Relaxed structures from a DFT study of gaseous Al(iPr); name: isopropylaluminium

They can include metastable forms and fragments. An ion may have rearranged or come apart. Learned potentials proposed many of the starting structures.

The neutral form of Al(iPr) (1 Al, 3 C and 7 H atoms, singlet), relaxed in ωB97X-D3(BJ):
11
pbc="F F F"
Al 0.629 -2.184 -0.576
C 0.701 0.183 1.074
C -0.263 -0.534 0.117
C -0.624 0.366 -1.075
H 0.299 1.142 1.42
H 1.661 0.404 0.588
H 0.922 -0.418 1.963
H -1.183 -0.782 0.663
H -1.041 1.327 -0.752
H 0.258 0.598 -1.686
H -1.36 -0.103 -1.738

The cation of Al(iPr) (1 Al, 3 C and 7 H atoms, charge +1, doublet), relaxed in ωB97X-D3(BJ):
11
pbc="F F F"
Al 0.567 -2.22 -0.533
C 0.728 0.183 1.09
C -0.297 -0.411 0.146
C -0.613 0.368 -1.113
H 0.306 1.106 1.504
H 1.655 0.458 0.579
H 0.961 -0.468 1.936
H -1.183 -0.811 0.652
H -1.106 1.302 -0.813
H 0.286 0.648 -1.668
H -1.303 -0.155 -1.78
